Relaxed structures: Fm-3m Ir(111) on Pm-3m VIr3(111)

4 cells of Ir(111) on 1 of VIr3(111), with [01-1] along [10-1]; the film is strained by −0.9% and −0.9% in the plane and +0.6% along its normal. The learned potential PET-MAD placed the film on the substrate, for up to three pairs of terminations. DFT then relaxed up to 6 Å on each side of the interface, with the rest of the substrate held and the rest of the film rigid, and the same atoms of each slab alone.

The interface (Ir42V6), relaxed in r2SCAN+rVV10:
48
Lattice="5.3735 0 0 -2.6868 4.6536 0 0 0 38.4" pbc="T T F"
Ir 0.002 1.585 7.118
Ir -1.313 3.859 7.12
Ir 1.316 3.86 7.118
V 2.688 1.549 7.178
V -0.003 3.103 9.158
Ir 1.338 0.774 9.253
Ir 4.033 0.774 9.25
Ir 2.687 3.108 9.252
Ir 2.688 0.005 11.447
Ir 1.345 2.324 11.448
Ir 4.027 2.327 11.447
V -2.682 4.653 11.501
Ir 0.002 1.55 13.646
V 2.692 1.549 13.591
Ir -1.34 3.877 13.646
Ir 1.346 3.878 13.646
Ir 1.34 0.775 15.837
Ir 4.035 0.773 15.841
Ir 2.686 3.107 15.837
V 0.003 3.102 15.875
Ir -1.327 2.327 17.998
Ir 1.344 2.327 18.001
Ir 0.008 4.64 17.998
V -2.68 4.65 18.026
Ir 1.341 0.761 20.188
Ir 4.056 0.761 20.198
Ir 0.01 3.097 20.216
Ir 2.699 3.113 20.189
Ir -0.007 1.555 22.428
Ir -1.349 3.882 22.425
Ir 1.336 3.883 22.428
Ir 2.674 1.559 22.498
Ir 2.679 0.003 24.668
Ir 5.363 0.006 24.662
Ir 1.333 2.333 24.665
Ir 4.024 2.333 24.668
Ir 1.329 0.783 26.893
Ir 4.016 0.783 26.893
Ir -0.014 3.11 26.893
Ir 2.673 3.11 26.893
Ir -0.011 1.561 29.102
Ir 2.675 1.561 29.102
Ir -1.355 3.887 29.102
Ir 1.332 3.887 29.102
Ir 2.676 0.01 31.28
Ir 5.362 0.01 31.28
Ir 1.332 2.337 31.28
Ir 4.019 2.337 31.28

The strained slab of Fm-3m Ir(111) alone (Ir24), relaxed in r2SCAN+rVV10:
24
Lattice="5.3735 0 0 -2.6868 4.6536 0 0 0 25.6" pbc="T T F"
Ir 1.36 0.766 7.295
Ir 4.047 0.766 7.295
Ir 0.017 3.093 7.295
Ir 2.704 3.093 7.295
Ir -0.002 1.553 9.473
Ir 2.685 1.553 9.473
Ir -1.345 3.88 9.473
Ir 1.341 3.88 9.473
Ir 2.679 0.006 11.686
Ir 5.366 0.006 11.686
Ir 1.336 2.332 11.686
Ir 4.022 2.332 11.686
Ir 1.343 0.776 13.921
Ir 4.03 0.776 13.921
Ir 0 3.103 13.921
Ir 2.687 3.103 13.921
Ir 0.003 1.553 16.13
Ir 2.689 1.553 16.13
Ir -1.341 3.88 16.13
Ir 1.346 3.88 16.13
Ir 0.003 0.003 18.308
Ir 2.69 0.003 18.308
Ir -1.34 2.33 18.308
Ir 1.346 2.33 18.308
